Relaxed structures from a DFT study of these cases:
- tricarbonyl(trimethylenemethane)ruthenium adsorbed on a full inhibitor layer of pentanenitrile (bound by BuCN → C5H8N* + ½ H2; 2.5 per nm²) on bare Ru(0001)
- the reaction Ru(tmm)(CO)3 → Ru(tmm)(CO)2* + CO* (Ru(tmm)(CO)3 = tricarbonyl(trimethylenemethane)ruthenium) at a full inhibitor layer of pentanenitrile (bound by BuCN → C5H8N* + ½ H2; 2.5 per nm²) on bare Ru(0001)
- the reaction Ru(tmm)(CO)3 → C7H5O3Ru* + H* (by C-H scission; Ru(tmm)(CO)3 = tricarbonyl(trimethylenemethane)ruthenium) at a full inhibitor layer of pentanenitrile (bound by BuCN → C5H8N* + ½ H2; 2.5 per nm²) on bare Ru(0001)
- tricarbonyl(trimethylenemethane)ruthenium adsorbed on a full inhibitor layer of pentanenitrile (bound by BuCN → C5H8N* + ½ H2; 2.5 per nm²), less one molecule per cell, on bare Ru(0001)
- the reaction Ru(tmm)(CO)3 → Ru(tmm)(CO)2* + CO* (Ru(tmm)(CO)3 = tricarbonyl(trimethylenemethane)ruthenium) at a full inhibitor layer of pentanenitrile (bound by BuCN → C5H8N* + ½ H2; 2.5 per nm²), less one molecule per cell, on bare Ru(0001)
- the reaction Ru(tmm)(CO)3 → C7H5O3Ru* + H* (by C-H scission; Ru(tmm)(CO)3 = tricarbonyl(trimethylenemethane)ruthenium) at a full inhibitor layer of pentanenitrile (bound by BuCN → C5H8N* + ½ H2; 2.5 per nm²), less one molecule per cell, on bare Ru(0001)

They can include metastable forms and reference structures, such as a clean host or a free molecule. Learned potentials proposed many of the starting structures, and made any amorphous part.

A slab (C27H38N4O3Ru101), relaxed in r2SCAN+rVV10 with the first 50 atoms held:
173
Lattice="13.485 0 0 -6.7425 11.6784 0 0 0 27.5" pbc="T T F"
Ru 0 1.557 6
Ru 2.697 1.557 6
Ru 5.394 1.557 6
Ru 8.091 1.557 6
Ru 10.788 1.557 6
Ru -1.349 3.893 6
Ru 1.348 3.893 6
Ru 4.045 3.893 6
Ru 6.742 3.893 6
Ru 9.439 3.893 6
Ru -2.697 6.229 6
Ru 0 6.229 6
Ru 2.697 6.229 6
Ru 5.394 6.229 6
Ru 8.091 6.229 6
Ru -4.046 8.564 6
Ru -1.349 8.564 6
Ru 1.348 8.564 6
Ru 4.045 8.564 6
Ru 6.742 8.564 6
Ru -5.394 10.9 6
Ru -2.697 10.9 6
Ru 0 10.9 6
Ru 2.697 10.9 6
Ru 5.394 10.9 6
Ru 1.348 0.779 8.126
Ru 4.045 0.779 8.126
Ru 6.742 0.779 8.126
Ru 9.439 0.779 8.126
Ru 12.136 0.779 8.126
Ru 0 3.114 8.126
Ru 2.697 3.114 8.126
Ru 5.394 3.114 8.126
Ru 8.091 3.114 8.126
Ru 10.788 3.114 8.126
Ru -1.349 5.45 8.126
Ru 1.348 5.45 8.126
Ru 4.045 5.45 8.126
Ru 6.742 5.45 8.126
Ru 9.439 5.45 8.126
Ru -2.697 7.786 8.126
Ru 0 7.786 8.126
Ru 2.697 7.786 8.126
Ru 5.394 7.786 8.126
Ru 8.091 7.786 8.126
Ru -4.046 10.121 8.126
Ru -1.349 10.121 8.126
Ru 1.348 10.121 8.126
Ru 4.045 10.121 8.126
Ru 6.742 10.121 8.126
Ru 8.083 1.54 10.25
Ru 10.773 1.548 10.218
Ru 5.383 1.565 10.248
Ru 1.37 3.868 10.235
Ru 6.759 3.889 10.244
Ru 9.432 3.873 10.237
Ru -2.688 6.233 10.218
Ru -0.017 6.24 10.213
Ru 2.683 6.217 10.225
Ru 5.425 6.207 10.221
Ru 1.321 8.59 10.231
Ru 4.058 8.592 10.229
Ru 6.767 8.583 10.223
Ru -0.005 10.893 10.223
Ru 2.717 10.883 10.239
Ru 5.391 10.887 10.235
Ru -0.011 1.543 10.254
Ru 2.699 1.567 10.277
Ru -1.34 3.902 10.262
Ru 4.038 3.894 10.262
Ru 8.083 6.223 10.263
Ru -4.041 8.561 10.263
Ru -1.333 8.583 10.254
Ru -5.408 10.91 10.261
Ru -2.671 10.9 10.274
Ru 1.323 0.803 12.31
Ru 4.066 0.791 12.305
Ru 6.738 0.761 12.342
Ru 0.012 3.114 12.27
Ru 5.399 3.127 12.303
Ru 8.177 3.097 12.337
Ru 10.839 3.113 12.289
Ru 1.362 5.389 12.31
Ru 9.404 5.402 12.287
Ru 4.064 5.469 12.273
Ru 2.76 7.747 12.304
Ru 5.407 7.756 12.254
Ru -2.686 7.92 12.34
Ru -4.024 10.148 12.298
Ru 12.082 0.738 12.391
Ru 9.493 0.76 12.369
Ru 2.737 3.123 12.396
Ru -1.374 5.432 12.392
Ru 6.774 5.392 12.367
Ru 0.044 7.837 12.427
Ru 8.126 7.755 12.403
Ru 4.124 10.034 12.439
Ru 1.38 10.102 12.359
Ru 6.819 10.077 12.358
Ru -1.301 10.156 12.456
N -2.874 6.375 13.602
N 0.021 6.224 13.696
N 4.005 7.44 13.823
C 1.442 8.61 13.774
N 8.795 1.865 13.934
C 9.369 6.799 13.91
C 7.687 1.127 14.049
C 12.781 1.094 14.115
C 4.564 8.624 14.05
C 0.977 5.507 14.204
H -3.857 10.108 14.236
H 5.13 3.764 14.261
H 7.537 8.494 14.332
C 7.421 9.603 14.375
C 6.703 5.303 14.531
H 3.173 1.017 14.614
O 0.42 1.111 14.58
C 2.604 3.114 14.587
H 1.538 2.885 14.662
C -1.295 10.413 14.685
H 6.066 6.156 14.78
H -2.116 11.128 14.82
Ru 10.792 1.549 14.878
H 6.707 3.194 14.905
C 6.002 4.019 14.914
H -2.532 8.604 14.894
C -4.768 10.184 14.889
H 8.604 4.496 15.043
H 10.684 4.502 15.044
H 3.583 5.06 14.978
O 1.57 8.453 14.953
H -1.059 3.966 15.05
C 3.343 1.934 15.195
H 4.419 2.089 15.247
H -4.885 11.229 15.159
C -2.088 3.732 15.293
C 8.841 6.602 15.31
H -0.844 8.384 15.329
H 0.772 10.306 15.326
H 5.912 10.827 15.345
C 7.087 0.711 15.359
C 2.814 4.403 15.395
C 7.983 5.34 15.357
C 5.244 8.792 15.382
C -1.675 9.09 15.353
C 6.333 9.828 15.428
H 6.224 1.362 15.532
C 1.537 5.226 15.528
C -0.094 10.94 15.475
C 3.495 11.56 15.522
H 8.254 7.459 15.645
H 5.654 7.808 15.645
H -4.419 9.638 15.778
H 5.549 4.06 15.917
H 1.721 6.198 16.006
H 9.69 6.498 15.994
H 0.788 4.705 16.14
H 4.468 8.997 16.122
H 7.806 0.923 16.157
H 2.994 1.721 16.219
O 3.081 10.716 16.187
H -0.352 1.991 16.426
C 11.152 2.893 16.423
H 8.986 3.105 16.364
H 3.155 4.143 16.408
H 7.72 5.162 16.414
H -1.925 9.265 16.411
H 6.805 9.782 16.423
H -0.355 10.807 16.537
C 9.812 2.471 16.647
C 12.087 1.843 16.656
H 11.869 1.125 17.439
H 9.625 1.761 17.444

A slab (C20H32N4Ru100), relaxed in r2SCAN+rVV10 with the first 50 atoms held:
156
Lattice="13.485 0 0 -6.7425 11.6784 0 0 0 25" pbc="T T F"
Ru 0 1.557 6
Ru 2.697 1.557 6
Ru 5.394 1.557 6
Ru 8.091 1.557 6
Ru 10.788 1.557 6
Ru -1.349 3.893 6
Ru 1.348 3.893 6
Ru 4.045 3.893 6
Ru 6.742 3.893 6
Ru 9.439 3.893 6
Ru -2.697 6.229 6
Ru 0 6.229 6
Ru 2.697 6.229 6
Ru 5.394 6.229 6
Ru 8.091 6.229 6
Ru -4.046 8.564 6
Ru -1.349 8.564 6
Ru 1.348 8.564 6
Ru 4.045 8.564 6
Ru 6.742 8.564 6
Ru -5.394 10.9 6
Ru -2.697 10.9 6
Ru 0 10.9 6
Ru 2.697 10.9 6
Ru 5.394 10.9 6
Ru 1.348 0.779 8.126
Ru 4.045 0.779 8.126
Ru 6.742 0.779 8.126
Ru 9.439 0.779 8.126
Ru 12.136 0.779 8.126
Ru 0 3.114 8.126
Ru 2.697 3.114 8.126
Ru 5.394 3.114 8.126
Ru 8.091 3.114 8.126
Ru 10.788 3.114 8.126
Ru -1.349 5.45 8.126
Ru 1.348 5.45 8.126
Ru 4.045 5.45 8.126
Ru 6.742 5.45 8.126
Ru 9.439 5.45 8.126
Ru -2.697 7.786 8.126
Ru 0 7.786 8.126
Ru 2.697 7.786 8.126
Ru 5.394 7.786 8.126
Ru 8.091 7.786 8.126
Ru -4.046 10.121 8.126
Ru -1.349 10.121 8.126
Ru 1.348 10.121 8.126
Ru 4.045 10.121 8.126
Ru 6.742 10.121 8.126
Ru 10.799 1.536 10.235
Ru -0.004 1.556 10.239
Ru 5.386 1.562 10.23
Ru 8.09 1.554 10.245
Ru 1.37 3.884 10.232
Ru 4.04 3.902 10.231
Ru 6.751 3.89 10.242
Ru 9.438 3.861 10.222
Ru -2.685 6.233 10.219
Ru -0.013 6.226 10.23
Ru 2.717 6.234 10.234
Ru 5.418 6.229 10.245
Ru 8.079 6.219 10.246
Ru 1.343 8.556 10.234
Ru 4.054 8.574 10.244
Ru 6.744 8.577 10.236
Ru 5.397 10.891 10.227
Ru 2.694 1.577 10.254
Ru -1.341 3.917 10.294
Ru -4.044 8.567 10.27
Ru -1.331 8.567 10.277
Ru -5.407 10.906 10.266
Ru -2.683 10.892 10.265
Ru -0.021 10.902 10.252
Ru 2.698 10.89 10.25
Ru 1.325 0.814 12.287
Ru 4.068 0.772 12.292
Ru 6.743 0.752 12.321
Ru 12.131 0.76 12.286
Ru 10.833 3.042 12.285
Ru 5.382 3.122 12.289
Ru -0.02 3.155 12.322
Ru 1.422 5.405 12.316
Ru 4.025 5.419 12.264
Ru 9.391 5.398 12.287
Ru 2.726 7.744 12.332
Ru 0.067 7.762 12.331
Ru 5.382 7.769 12.334
Ru -4.042 10.137 12.31
Ru 1.346 10.089 12.283
Ru 9.464 0.783 12.387
Ru 2.705 3.051 12.371
Ru 8.135 3.148 12.361
Ru 6.751 5.407 12.381
Ru 8.122 7.728 12.353
Ru -2.708 7.915 12.363
Ru -1.281 10.092 12.419
Ru 6.803 10.113 12.376
Ru 4.08 10.155 12.361
Ru -1.398 5.392 12.483
N -2.913 6.391 13.625
N 0.105 6.115 13.72
N 8.61 2 13.925
C 0.208 4.791 13.927
C 9.328 6.819 13.917
N 3.933 7.762 13.934
C 7.916 0.877 13.985
C 4.367 8.999 14.032
H 1.336 9.773 14.27
H 3.764 0.75 14.4
H 1.411 1.738 14.396
C 2.302 2.419 14.407
H 4.887 4.067 14.361
H -4.111 10.094 14.395
C 7.156 9.904 14.498
C 6.643 5.36 14.559
C -0.865 10.124 14.575
H 7.129 8.818 14.653
H 6.08 6.277 14.78
H 6.381 3.234 14.898
H -1.381 11.048 14.859
H 5.679 11.466 14.875
C 3.46 1.631 15.012
C 5.808 4.165 14.975
C 0.605 10.285 14.97
C -5 10.425 14.99
H -4.989 11.512 15.021
H 8.559 4.507 15.117
H -0.989 8.019 15.141
H -2.547 8.837 15.13
C 7.829 0.027 15.222
H 4.346 2.242 15.162
C 0.487 4.118 15.245
H 2.621 4.413 15.217
C 1.921 3.579 15.347
C 8.762 6.647 15.302
C 5.999 10.501 15.296
H -0.22 3.293 15.38
C 7.929 5.365 15.381
C -1.488 8.968 15.353
C 4.827 9.536 15.365
H 8.135 7.501 15.57
H 8.82 0.019 15.69
H 3.958 10.012 15.833
H 7.147 0.521 15.928
H 0.797 9.694 15.878
H 3.191 1.191 15.984
H 5.445 4.238 16.013
H 0.312 4.842 16.048
H 9.591 6.602 16.015
H 5.093 8.673 15.987
H -4.764 10.062 16.004
H 6.328 10.711 16.326
H 2.048 3.229 16.383
H 7.653 5.227 16.44
H -1.399 9.154 16.435

A slab (C27H38N4O3Ru101), relaxed in r2SCAN+rVV10 with the first 50 atoms held:
173
Lattice="13.485 0 0 -6.7425 11.6784 0 0 0 27.5" pbc="T T F"
Ru 0 1.557 6
Ru 2.697 1.557 6
Ru 5.394 1.557 6
Ru 8.091 1.557 6
Ru 10.788 1.557 6
Ru -1.349 3.893 6
Ru 1.348 3.893 6
Ru 4.045 3.893 6
Ru 6.742 3.893 6
Ru 9.439 3.893 6
Ru -2.697 6.229 6
Ru 0 6.229 6
Ru 2.697 6.229 6
Ru 5.394 6.229 6
Ru 8.091 6.229 6
Ru -4.046 8.564 6
Ru -1.349 8.564 6
Ru 1.348 8.564 6
Ru 4.045 8.564 6
Ru 6.742 8.564 6
Ru -5.394 10.9 6
Ru -2.697 10.9 6
Ru 0 10.9 6
Ru 2.697 10.9 6
Ru 5.394 10.9 6
Ru 1.348 0.779 8.126
Ru 4.045 0.779 8.126
Ru 6.742 0.779 8.126
Ru 9.439 0.779 8.126
Ru 12.136 0.779 8.126
Ru 0 3.114 8.126
Ru 2.697 3.114 8.126
Ru 5.394 3.114 8.126
Ru 8.091 3.114 8.126
Ru 10.788 3.114 8.126
Ru -1.349 5.45 8.126
Ru 1.348 5.45 8.126
Ru 4.045 5.45 8.126
Ru 6.742 5.45 8.126
Ru 9.439 5.45 8.126
Ru -2.697 7.786 8.126
Ru 0 7.786 8.126
Ru 2.697 7.786 8.126
Ru 5.394 7.786 8.126
Ru 8.091 7.786 8.126
Ru -4.046 10.121 8.126
Ru -1.349 10.121 8.126
Ru 1.348 10.121 8.126
Ru 4.045 10.121 8.126
Ru 6.742 10.121 8.126
Ru -0.005 1.554 10.249
Ru 5.37 1.56 10.237
Ru 8.091 1.555 10.203
Ru 1.373 3.882 10.241
Ru 4.034 3.885 10.242
Ru 6.759 3.9 10.249
Ru 9.432 3.868 10.244
Ru -2.683 6.215 10.224
Ru -0.028 6.249 10.238
Ru 2.701 6.222 10.221
Ru 5.405 6.206 10.233
Ru 8.08 6.229 10.243
Ru -4.05 8.574 10.247
Ru 1.344 8.562 10.236
Ru 4.05 8.564 10.235
Ru 6.753 8.578 10.22
Ru -5.398 10.897 10.247
Ru -0.015 10.891 10.244
Ru 2.689 1.573 10.263
Ru 10.799 1.578 10.265
Ru -1.34 3.923 10.264
Ru -1.329 8.578 10.257
Ru -2.686 10.898 10.257
Ru 2.701 10.899 10.276
Ru 5.41 10.905 10.258
Ru 6.659 0.748 12.297
Ru 1.333 0.777 12.286
Ru 4.042 0.782 12.293
Ru 12.114 0.776 12.316
Ru 0.023 3.094 12.279
Ru 8.07 3.078 12.342
Ru 5.392 3.154 12.283
Ru 1.366 5.416 12.305
Ru 9.407 5.426 12.307
Ru 4.048 5.454 12.31
Ru 5.454 7.785 12.299
Ru 8.134 7.759 12.343
Ru -2.708 7.893 12.333
Ru -4.038 10.125 12.286
Ru 4.078 10.109 12.31
Ru 1.331 10.162 12.343
Ru 9.524 0.701 12.35
Ru 2.735 3.113 12.385
Ru 10.881 3.079 12.436
Ru -1.361 5.45 12.436
Ru 6.776 5.401 12.373
Ru 0.062 7.851 12.354
Ru 2.754 7.859 12.371
Ru -1.35 10.089 12.427
Ru 6.755 10.108 12.367
H 9.458 3.869 13.285
N 8.047 1.378 13.621
N -2.915 6.429 13.688
N 0.114 6.32 13.755
N 4.008 6.912 13.762
C 7.96 0.059 13.892
C 9.332 6.907 13.898
C 4.223 8.194 13.952
C 1.085 5.584 14.204
C 10.928 2.192 14.31
H 5.265 3.639 14.311
H 3.393 0.889 14.501
C 6.727 5.268 14.545
C 6.67 10.076 14.541
H 0.64 0.472 14.644
H 9.969 1.76 14.603
H 1.645 2.624 14.597
C 2.682 2.957 14.559
C -1.3 10.247 14.62
H -0.197 3.4 14.693
H 4.645 10.89 14.703
H 6.008 6.064 14.773
H 7.105 9.108 14.804
H -1.539 11.31 14.751
H 6.875 3.133 14.92
C 6.134 3.934 14.949
H 0.567 9.132 14.855
H -3.361 9.547 14.863
H -4.845 10.925 14.858
C 3.501 1.8 15.122
H 3.698 4.792 15.149
C -5.889 11.158 15.076
H 4.566 2.006 15.217
H 8.698 4.694 15.222
C 8.669 6.838 15.246
C 5.286 10.139 15.191
C 11.905 1.864 15.295
H -2.129 8.359 15.269
C 4.526 8.824 15.276
C -2.37 9.421 15.311
C 0.054 9.997 15.296
C 0.979 11.213 15.279
C 2.821 4.213 15.437
C 7.968 5.491 15.399
H 7.937 7.641 15.355
C -0.451 2.721 15.507
C 1.633 5.186 15.509
H 1.947 10.953 15.725
H 3.579 8.977 15.809
H 7.291 0.345 15.882
H 5.104 8.092 15.854
H 5.704 3.953 15.961
H 1.948 6.107 16.019
H 9.423 6.971 16.026
H 3.139 1.504 16.121
H 0.37 2.378 16.126
H 0.814 4.782 16.114
H 5.407 10.49 16.224
H -5.975 11.281 16.169
H -0.122 9.733 16.35
C -1.914 5.304 16.395
H -2.449 9.7 16.373
H 10.539 0.689 16.521
C 11.471 1.243 16.523
H 3.007 3.887 16.472
H 7.668 5.399 16.454
O -1.569 6.396 16.468
Ru 11.282 3.408 16.621
H 12.231 0.864 17.197
C 9.48 3.344 17.292
O 8.441 3.185 17.751
C -1.383 3.429 18.3
O -0.864 3.382 19.322

A slab (C27H38N4O3Ru101), relaxed in r2SCAN+rVV10 with the first 50 atoms held:
173
Lattice="13.485 0 0 -6.7425 11.6784 0 0 0 27.5" pbc="T T F"
Ru 0 1.557 6
Ru 2.697 1.557 6
Ru 5.394 1.557 6
Ru 8.091 1.557 6
Ru 10.788 1.557 6
Ru -1.349 3.893 6
Ru 1.348 3.893 6
Ru 4.045 3.893 6
Ru 6.742 3.893 6
Ru 9.439 3.893 6
Ru -2.697 6.229 6
Ru 0 6.229 6
Ru 2.697 6.229 6
Ru 5.394 6.229 6
Ru 8.091 6.229 6
Ru -4.046 8.564 6
Ru -1.349 8.564 6
Ru 1.348 8.564 6
Ru 4.045 8.564 6
Ru 6.742 8.564 6
Ru -5.394 10.9 6
Ru -2.697 10.9 6
Ru 0 10.9 6
Ru 2.697 10.9 6
Ru 5.394 10.9 6
Ru 1.348 0.779 8.126
Ru 4.045 0.779 8.126
Ru 6.742 0.779 8.126
Ru 9.439 0.779 8.126
Ru 12.136 0.779 8.126
Ru 0 3.114 8.126
Ru 2.697 3.114 8.126
Ru 5.394 3.114 8.126
Ru 8.091 3.114 8.126
Ru 10.788 3.114 8.126
Ru -1.349 5.45 8.126
Ru 1.348 5.45 8.126
Ru 4.045 5.45 8.126
Ru 6.742 5.45 8.126
Ru 9.439 5.45 8.126
Ru -2.697 7.786 8.126
Ru 0 7.786 8.126
Ru 2.697 7.786 8.126
Ru 5.394 7.786 8.126
Ru 8.091 7.786 8.126
Ru -4.046 10.121 8.126
Ru -1.349 10.121 8.126
Ru 1.348 10.121 8.126
Ru 4.045 10.121 8.126
Ru 6.742 10.121 8.126
Ru 5.371 1.564 10.236
Ru 8.091 1.555 10.204
Ru -1.333 3.912 10.248
Ru 1.368 3.888 10.249
Ru 4.031 3.886 10.245
Ru 6.758 3.901 10.248
Ru 9.428 3.869 10.24
Ru -2.685 6.22 10.21
Ru -0.013 6.246 10.249
Ru 2.693 6.215 10.23
Ru 5.402 6.203 10.235
Ru 8.079 6.229 10.243
Ru -4.043 8.572 10.249
Ru 1.343 8.563 10.235
Ru 4.054 8.564 10.236
Ru 6.757 8.577 10.229
Ru -5.397 10.897 10.248
Ru -0.015 10.889 10.246
Ru -0.001 1.558 10.25
Ru 2.688 1.574 10.262
Ru 10.801 1.576 10.261
Ru -1.334 8.584 10.255
Ru -2.684 10.897 10.257
Ru 2.701 10.9 10.277
Ru 5.414 10.905 10.259
Ru 6.656 0.745 12.296
Ru 9.531 0.703 12.345
Ru 1.328 0.774 12.283
Ru 4.042 0.784 12.298
Ru 12.124 0.784 12.323
Ru 0.015 3.12 12.279
Ru 8.072 3.087 12.341
Ru 5.391 3.164 12.28
Ru -1.371 5.443 12.325
Ru 1.331 5.414 12.35
Ru 4.049 5.447 12.323
Ru 9.399 5.424 12.305
Ru 5.452 7.789 12.298
Ru 8.15 7.76 12.342
Ru -2.691 7.873 12.332
Ru 2.762 7.877 12.347
Ru -4.042 10.125 12.286
Ru 4.085 10.115 12.309
Ru 1.344 10.179 12.346
Ru 2.73 3.117 12.379
Ru 10.876 3.077 12.426
Ru 6.781 5.409 12.384
Ru 0.061 7.817 12.366
Ru -1.344 10.087 12.424
Ru 6.757 10.107 12.376
H 9.467 3.869 13.29
N 8.047 1.394 13.604
N -2.835 6.377 13.67
N 4.018 6.896 13.751
C 7.969 0.077 13.889
C 9.428 6.891 13.892
N 0.639 6.719 13.986
C 4.208 8.176 13.955
C 10.938 2.18 14.287
H 3.429 0.835 14.412
H 5.36 3.627 14.351
C 1.272 5.722 14.363
C 2.753 2.918 14.548
H 9.982 1.761 14.607
H 1.714 2.599 14.615
H -0.154 3.391 14.632
C 6.781 5.294 14.563
C 6.648 10.035 14.55
C -1.261 10.232 14.622
H 0.653 0.408 14.729
H 4.631 10.876 14.697
H -1.517 11.291 14.747
H 6.053 6.08 14.798
H 7.05 9.047 14.794
H 6.98 3.167 14.946
H 0.632 9.158 14.877
H -3.312 9.518 14.876
H -4.847 10.84 14.875
C 3.578 1.737 15.048
C 6.219 3.949 14.983
H 4.649 1.929 15.111
C -5.885 11.077 15.119
H 3.812 4.728 15.152
H 8.747 4.717 15.241
C 8.763 6.857 15.238
C 5.261 10.12 15.193
C 11.933 1.861 15.259
H 8.057 7.684 15.34
H -2.07 8.335 15.269
C 4.487 8.813 15.279
C -2.319 9.395 15.317
C 0.097 10.014 15.304
C 0.995 11.248 15.282
C -0.41 2.707 15.446
C 8.03 5.528 15.407
C 2.944 4.144 15.455
C 1.776 5.124 15.617
H 1.967 11.014 15.736
H 3.531 8.979 15.791
H 7.289 0.38 15.872
H 5.049 8.083 15.876
H 3.248 1.408 16.047
H 5.804 3.963 16.002
H -3.966 6.975 16.019
H 0.415 2.349 16.051
H 0.925 4.643 16.109
H 5.378 10.475 16.224
H -5.955 11.149 16.218
H 2.082 5.948 16.273
C -1.799 5.31 16.366
O -1.427 6.392 16.435
H -2.391 9.67 16.381
H -0.08 9.754 16.358
H 10.587 0.703 16.523
C 11.522 1.252 16.502
H 3.17 3.783 16.471
H 7.731 5.455 16.464
Ru 11.363 3.419 16.601
H 12.295 0.865 17.156
C 9.575 3.388 17.316
O 8.547 3.257 17.804
C -1.268 3.44 18.26
O -0.726 3.401 19.27

A slab (C22H30N3O3Ru101), relaxed in r2SCAN+rVV10 with the first 50 atoms held:
159
Lattice="13.485 0 0 -6.7425 11.6784 0 0 0 25" pbc="T T F"
Ru 0 1.557 6
Ru 2.697 1.557 6
Ru 5.394 1.557 6
Ru 8.091 1.557 6
Ru 10.788 1.557 6
Ru -1.349 3.893 6
Ru 1.348 3.893 6
Ru 4.045 3.893 6
Ru 6.742 3.893 6
Ru 9.439 3.893 6
Ru -2.697 6.229 6
Ru 0 6.229 6
Ru 2.697 6.229 6
Ru 5.394 6.229 6
Ru 8.091 6.229 6
Ru -4.046 8.564 6
Ru -1.349 8.564 6
Ru 1.348 8.564 6
Ru 4.045 8.564 6
Ru 6.742 8.564 6
Ru -5.394 10.9 6
Ru -2.697 10.9 6
Ru 0 10.9 6
Ru 2.697 10.9 6
Ru 5.394 10.9 6
Ru 1.348 0.779 8.126
Ru 4.045 0.779 8.126
Ru 6.742 0.779 8.126
Ru 9.439 0.779 8.126
Ru 12.136 0.779 8.126
Ru 0 3.114 8.126
Ru 2.697 3.114 8.126
Ru 5.394 3.114 8.126
Ru 8.091 3.114 8.126
Ru 10.788 3.114 8.126
Ru -1.349 5.45 8.126
Ru 1.348 5.45 8.126
Ru 4.045 5.45 8.126
Ru 6.742 5.45 8.126
Ru 9.439 5.45 8.126
Ru -2.697 7.786 8.126
Ru 0 7.786 8.126
Ru 2.697 7.786 8.126
Ru 5.394 7.786 8.126
Ru 8.091 7.786 8.126
Ru -4.046 10.121 8.126
Ru -1.349 10.121 8.126
Ru 1.348 10.121 8.126
Ru 4.045 10.121 8.126
Ru 6.742 10.121 8.126
Ru 0.001 1.558 10.236
Ru 5.378 1.559 10.213
Ru 8.097 1.572 10.249
Ru 10.787 1.551 10.247
Ru 1.372 3.89 10.242
Ru 4.044 3.889 10.213
Ru 6.746 3.891 10.219
Ru 9.434 3.907 10.212
Ru -0.009 6.242 10.219
Ru 2.718 6.227 10.201
Ru 5.4 6.211 10.234
Ru 8.108 6.212 10.244
Ru 4.046 8.581 10.248
Ru -0.017 10.896 10.245
Ru 2.692 1.572 10.26
Ru -1.343 3.904 10.252
Ru -2.728 6.211 10.304
Ru -4.04 8.582 10.258
Ru -1.346 8.566 10.268
Ru 1.334 8.556 10.252
Ru 6.753 8.579 10.267
Ru -5.401 10.899 10.256
Ru -2.691 10.898 10.261
Ru 2.701 10.903 10.279
Ru 5.41 10.888 10.266
Ru 1.355 0.787 12.284
Ru 4.053 0.772 12.288
Ru 6.736 0.776 12.299
Ru 12.167 0.767 12.303
Ru 5.38 3.123 12.255
Ru 0.041 3.181 12.31
Ru 1.393 5.43 12.28
Ru 4.023 5.415 12.307
Ru 6.73 5.402 12.298
Ru -2.704 7.83 12.297
Ru 0.021 7.775 12.338
Ru 5.371 7.809 12.306
Ru 8.115 7.765 12.305
Ru -4.045 10.127 12.295
Ru 1.333 10.089 12.291
Ru 4.057 10.153 12.318
Ru 9.374 0.777 12.36
Ru 2.723 3.075 12.36
Ru 8.069 3.127 12.354
Ru 10.851 3.11 12.37
Ru -1.398 5.423 12.383
Ru 2.735 7.84 12.362
Ru -1.317 10.114 12.394
Ru 6.739 10.105 12.404
Ru 9.436 5.496 12.541
N -0.014 6.131 13.674
N 3.939 6.836 13.789
C 0.292 4.849 13.931
C 7.815 0.921 14.039
N 8.419 2.091 14.021
C 11.301 2.242 14.034
C 4.108 8.111 13.994
H 8.118 7.548 14.218
C 8.778 6.623 14.327
H 1.185 9.78 14.324
C 6.602 5.433 14.418
H 3.871 0.911 14.454
O 12.042 1.407 14.522
H 1.611 1.905 14.537
C 2.469 2.6 14.454
C -0.999 10.206 14.55
H 4.46 10.807 14.466
H 6.084 6.383 14.574
C 6.508 9.966 14.579
H 6.796 8.932 14.801
H -1.494 11.14 14.83
H 4.6 2.461 14.947
Ru 9.79 3.484 14.857
H 6.037 4.632 14.894
C 7.964 5.557 14.907
H -3.849 6.937 14.919
H -2.778 9.021 14.95
C 3.682 1.863 14.997
H -1.272 8.088 15.021
C 0.459 10.317 15.003
H -4.951 10.654 14.991
H 0.566 0.249 15.095
H 2.812 4.643 15.115
C 5.076 10.14 15.108
C -1.723 9.058 15.248
C 7.73 0.047 15.26
C 2.136 3.809 15.331
C 0.686 4.296 15.276
C 4.318 8.831 15.288
C -5.982 10.872 15.293
C -2.517 4.806 15.446
H 0.024 3.461 15.535
H 3.334 9.019 15.735
H 1.983 11.674 15.719
H 0.592 9.735 15.928
H 7.075 0.551 15.985
H 3.537 1.552 16.044
C 8.38 4.745 16.004
H 0.532 5.078 16.024
O -1.908 5.615 15.994
H 4.861 8.16 15.966
H 5.095 10.669 16.07
H -1.698 9.181 16.342
C 10.018 2.497 16.429
H 2.319 3.524 16.38
H 7.585 4.141 16.432
H -6.044 10.735 16.384
H 8.98 5.243 16.761
O 10.207 1.904 17.393
